Relaxed structures: P63/mmc Ti3SiC2(0001) on P-43m Cu3VS4(110)

10 cells of Ti3SiC2(0001) on 2 of Cu3VS4(110), with [1-100] along [001]; the film is strained by +0.6% and −1.4% in the plane and +0.3% along its normal. The learned potential PET-MAD placed the film on the substrate, for up to three pairs of terminations. DFT then relaxed up to 6 Å on each side of the interface, with the rest of the substrate held and the rest of the film rigid, and the same atoms of each slab alone.

The interface (40 C, 36 Cu, 48 S, 20 Si, 60 Ti and 12 V atoms), relaxed in r2SCAN+rVV10:
216
Lattice="5.3421 0 0 0 15.1098 0 0 0 51.84" pbc="T T F"
S 3.956 0.12 6.537
S 3.956 7.675 6.537
Cu 2.902 1.986 6.899
Cu 2.902 9.541 6.899
Cu 0 0.023 8.347
S 1.426 5.793 8.309
V 2.669 7.538 8.343
Cu 0 7.578 8.347
S 1.426 13.347 8.309
V 2.669 15.093 8.343
S 1.362 1.861 8.431
S 1.362 9.416 8.431
S 3.94 7.523 10.148
S 3.94 15.078 10.148
Cu 2.628 5.657 10.237
Cu 2.628 13.212 10.237
Cu 2.695 1.869 10.275
Cu 2.695 9.424 10.275
S 3.943 3.78 10.353
S 3.943 11.335 10.353
S 1.397 1.975 12.151
Cu 0 3.778 12.151
V 2.671 3.778 12.151
S 1.397 5.58 12.151
S 1.397 9.53 12.151
Cu 0 11.332 12.151
V 2.671 11.332 12.151
S 1.397 13.134 12.151
Cu 2.671 1.889 14.04
S 3.945 3.778 13.954
Cu 2.671 5.666 14.04
Cu 2.671 9.444 14.04
S 3.945 11.332 13.954
Cu 2.671 13.221 14.04
S 3.945 0 14.127
S 3.945 7.555 14.127
Cu 0 0 15.929
V 2.671 0 15.929
S 1.397 1.802 15.929
S 1.397 5.753 15.929
Cu 0 7.555 15.929
V 2.671 7.555 15.929
S 1.397 9.357 15.929
S 1.397 13.308 15.929
S 3.945 0 17.731
S 3.945 7.555 17.731
Cu 2.671 1.889 17.818
Cu 2.671 5.666 17.818
Cu 2.671 9.444 17.818
Cu 2.671 13.221 17.818
S 3.945 3.778 17.904
S 3.945 11.332 17.904
S 1.397 1.975 19.706
Cu 0 3.778 19.706
V 2.671 3.778 19.706
S 1.397 5.58 19.706
S 1.397 9.53 19.706
Cu 0 11.332 19.706
V 2.671 11.332 19.706
S 1.397 13.134 19.706
S 3.945 3.778 21.508
S 3.945 11.332 21.508
Cu 2.671 1.889 21.595
Cu 2.671 5.666 21.595
Cu 2.671 9.444 21.595
Cu 2.671 13.221 21.595
S 3.945 0 21.682
S 3.945 7.555 21.682
V 2.603 -0.001 23.43
Cu 5.316 0 23.424
S 1.325 1.8 23.429
Cu 0.092 7.554 23.415
S 1.324 13.308 23.427
V 2.762 7.554 23.544
S 1.487 5.761 23.575
S 1.487 9.346 23.575
S 3.833 3.66 25.178
S 3.831 11.445 25.175
S 3.929 15.106 25.189
Cu 2.541 1.86 25.318
S 4.163 7.553 25.297
Cu 2.538 13.244 25.315
Cu 2.825 5.675 25.45
Cu 2.823 9.431 25.451
V 2.946 3.666 27.218
V 2.949 11.442 27.216
Cu 4.934 2.12 27.391
Cu 4.934 12.992 27.394
Cu 3.807 0.001 27.463
S 1.775 1.696 27.532
Cu 4.998 7.556 27.507
S 1.776 13.411 27.532
S 2.377 5.945 27.793
S 2.377 9.164 27.792
S 5.049 4.488 27.895
S 5.05 10.62 27.895
Ti 0.584 -0.001 29.499
Ti 3.292 1.552 29.574
Ti 0.643 3.042 29.619
Ti 0.63 6.033 29.572
Ti 3.3 7.554 29.565
Ti 0.63 9.076 29.572
Ti 0.643 12.066 29.619
Ti 3.292 13.557 29.573
Ti 3.343 4.582 29.664
Ti 3.343 10.526 29.664
C 4.196 -0.001 30.654
C 1.524 1.486 30.663
C 4.211 3.014 30.704
C 1.516 4.535 30.7
C 4.209 6.068 30.714
C 1.54 7.554 30.668
C 4.209 9.04 30.714
C 1.516 10.573 30.7
C 4.211 12.094 30.704
C 1.525 13.623 30.663
Ti 2.418 -0.001 31.947
Ti 5.088 1.498 31.961
Ti 2.421 3.018 31.986
Ti 5.096 4.534 31.998
Ti 2.414 6.055 31.985
Ti 5.095 7.554 31.966
Ti 2.414 9.054 31.985
Ti 5.096 10.574 31.998
Ti 2.421 12.091 31.986
Ti 5.088 13.61 31.961
C 0.64 -0.001 33.246
C 3.311 1.507 33.25
C 0.641 3.016 33.255
C 3.309 4.53 33.257
C 0.643 6.045 33.258
C 3.312 7.554 33.26
C 0.643 9.063 33.258
C 3.31 10.578 33.257
C 0.641 12.093 33.255
C 3.311 13.601 33.25
Ti 4.207 -0.001 34.362
Ti 1.536 1.51 34.362
Ti 4.207 3.021 34.362
Ti 1.536 4.532 34.362
Ti 4.207 6.043 34.362
Ti 1.536 7.554 34.362
Ti 4.207 9.065 34.362
Ti 1.536 10.576 34.362
Ti 4.207 12.087 34.362
Ti 1.536 13.598 34.362
Si 5.104 1.508 36.392
Si 2.433 3.019 36.392
Si 5.104 4.53 36.392
Si 2.433 6.042 36.392
Si 5.104 7.553 36.392
Si 2.433 9.063 36.392
Si 5.104 10.574 36.392
Si 2.433 12.085 36.392
Si 5.104 13.596 36.392
Si 2.433 15.107 36.392
Ti 1.532 1.506 38.421
Ti 4.203 3.018 38.421
Ti 1.532 4.529 38.421
Ti 4.203 6.039 38.421
Ti 1.532 7.55 38.421
Ti 4.203 9.061 38.421
Ti 1.532 10.572 38.421
Ti 4.203 12.083 38.421
Ti 1.532 13.594 38.421
Ti 4.203 15.105 38.421
C 3.31 1.506 39.535
C 0.639 3.017 39.535
C 3.31 4.528 39.535
C 0.639 6.039 39.535
C 3.31 7.55 39.535
C 0.639 9.061 39.535
C 3.31 10.572 39.535
C 0.639 12.083 39.535
C 3.31 13.594 39.535
C 0.639 15.105 39.535
Ti 5.09 1.508 40.824
Ti 2.419 3.019 40.824
Ti 5.09 4.53 40.824
Ti 2.419 6.041 40.824
Ti 5.09 7.552 40.824
Ti 2.419 9.063 40.824
Ti 5.09 10.573 40.824
Ti 2.419 12.085 40.824
Ti 5.09 13.595 40.824
Ti 2.419 15.107 40.824
C 1.527 1.505 42.102
C 4.198 3.016 42.102
C 1.527 4.527 42.102
C 4.198 6.038 42.102
C 1.527 7.549 42.102
C 4.198 9.06 42.102
C 1.527 10.571 42.102
C 4.198 12.082 42.102
C 1.527 13.593 42.102
C 4.198 15.104 42.102
Ti 3.305 1.507 43.225
Ti 0.634 3.018 43.225
Ti 3.305 4.529 43.225
Ti 0.634 6.04 43.225
Ti 3.305 7.551 43.225
Ti 0.634 9.062 43.225
Ti 3.305 10.573 43.225
Ti 0.634 12.084 43.225
Ti 3.305 13.595 43.225
Ti 0.634 15.106 43.225
Si 2.404 0.006 45.354
Si 5.075 1.517 45.354
Si 2.404 3.028 45.354
Si 5.075 4.539 45.354
Si 2.404 6.05 45.354
Si 5.075 7.561 45.354
Si 2.404 9.072 45.354
Si 5.075 10.583 45.354
Si 2.404 12.094 45.354
Si 5.075 13.605 45.354

The strained slab of P63/mmc Ti3SiC2(0001) alone (40 C, 20 Si and 60 Ti atoms), relaxed in r2SCAN+rVV10:
120
Lattice="5.3421 0 0 0 15.1098 0 0 0 28.8" pbc="T T F"
Ti 3.286 1.509 6.541
Ti 0.615 3.02 6.541
Ti 3.286 4.531 6.541
Ti 0.615 6.042 6.541
Ti 3.286 7.553 6.541
Ti 0.615 9.064 6.541
Ti 3.286 10.575 6.541
Ti 0.615 12.086 6.541
Ti 3.286 13.597 6.541
Ti 0.615 15.108 6.541
C 1.511 1.509 7.581
C 4.182 3.02 7.581
C 1.511 4.531 7.581
C 4.182 6.042 7.581
C 1.511 7.553 7.581
C 4.182 9.064 7.581
C 1.511 10.575 7.581
C 4.182 12.086 7.581
C 1.511 13.597 7.581
C 4.182 15.108 7.581
Ti 5.071 1.51 8.911
Ti 2.4 3.02 8.911
Ti 5.071 4.531 8.911
Ti 2.4 6.042 8.911
Ti 5.071 7.553 8.911
Ti 2.4 9.064 8.911
Ti 5.071 10.575 8.911
Ti 2.4 12.086 8.911
Ti 5.071 13.597 8.911
Ti 2.4 15.108 8.911
C 3.29 1.509 10.178
C 0.619 3.02 10.178
C 3.29 4.531 10.178
C 0.619 6.042 10.178
C 3.29 7.553 10.178
C 0.619 9.064 10.178
C 3.29 10.575 10.178
C 0.619 12.086 10.178
C 3.29 13.597 10.178
C 0.619 15.108 10.178
Ti 4.185 -0.001 11.283
Ti 1.514 1.51 11.283
Ti 4.185 3.021 11.283
Ti 1.514 4.532 11.283
Ti 4.185 6.043 11.283
Ti 1.514 7.554 11.283
Ti 4.185 9.065 11.283
Ti 1.514 10.575 11.283
Ti 4.185 12.086 11.283
Ti 1.514 13.597 11.283
Si 5.082 1.508 13.312
Si 2.411 3.019 13.312
Si 5.082 4.53 13.312
Si 2.411 6.041 13.312
Si 5.082 7.552 13.312
Si 2.411 9.063 13.312
Si 5.082 10.574 13.312
Si 2.411 12.085 13.312
Si 5.082 13.596 13.312
Si 2.411 15.107 13.312
Ti 1.509 1.506 15.342
Ti 4.181 3.017 15.342
Ti 1.509 4.528 15.342
Ti 4.181 6.039 15.342
Ti 1.509 7.55 15.342
Ti 4.181 9.061 15.342
Ti 1.509 10.572 15.342
Ti 4.181 12.083 15.342
Ti 1.509 13.594 15.342
Ti 4.181 15.104 15.342
C 3.288 1.505 16.455
C 0.617 3.016 16.455
C 3.288 4.527 16.455
C 0.617 6.038 16.455
C 3.288 7.549 16.455
C 0.617 9.06 16.455
C 3.288 10.571 16.455
C 0.617 12.082 16.455
C 3.288 13.593 16.455
C 0.617 15.104 16.455
Ti 5.068 1.507 17.744
Ti 2.397 3.018 17.744
Ti 5.068 4.529 17.744
Ti 2.397 6.04 17.744
Ti 5.068 7.551 17.744
Ti 2.397 9.062 17.744
Ti 5.068 10.573 17.744
Ti 2.397 12.084 17.744
Ti 5.068 13.595 17.744
Ti 2.397 15.106 17.744
C 1.505 1.505 19.023
C 4.176 3.016 19.023
C 1.505 4.527 19.023
C 4.176 6.038 19.023
C 1.505 7.549 19.023
C 4.176 9.06 19.023
C 1.505 10.57 19.023
C 4.176 12.082 19.023
C 1.505 13.592 19.023
C 4.176 15.104 19.023
Ti 3.283 1.506 20.146
Ti 0.612 3.017 20.146
Ti 3.283 4.528 20.146
Ti 0.612 6.039 20.146
Ti 3.283 7.55 20.146
Ti 0.612 9.061 20.146
Ti 3.283 10.572 20.146
Ti 0.612 12.083 20.146
Ti 3.283 13.594 20.146
Ti 0.612 15.105 20.146
Si 2.382 0.006 22.274
Si 5.053 1.517 22.274
Si 2.382 3.028 22.274
Si 5.053 4.539 22.274
Si 2.382 6.05 22.274
Si 5.053 7.561 22.274
Si 2.382 9.072 22.274
Si 5.053 10.582 22.274
Si 2.382 12.093 22.274
Si 5.053 13.604 22.274
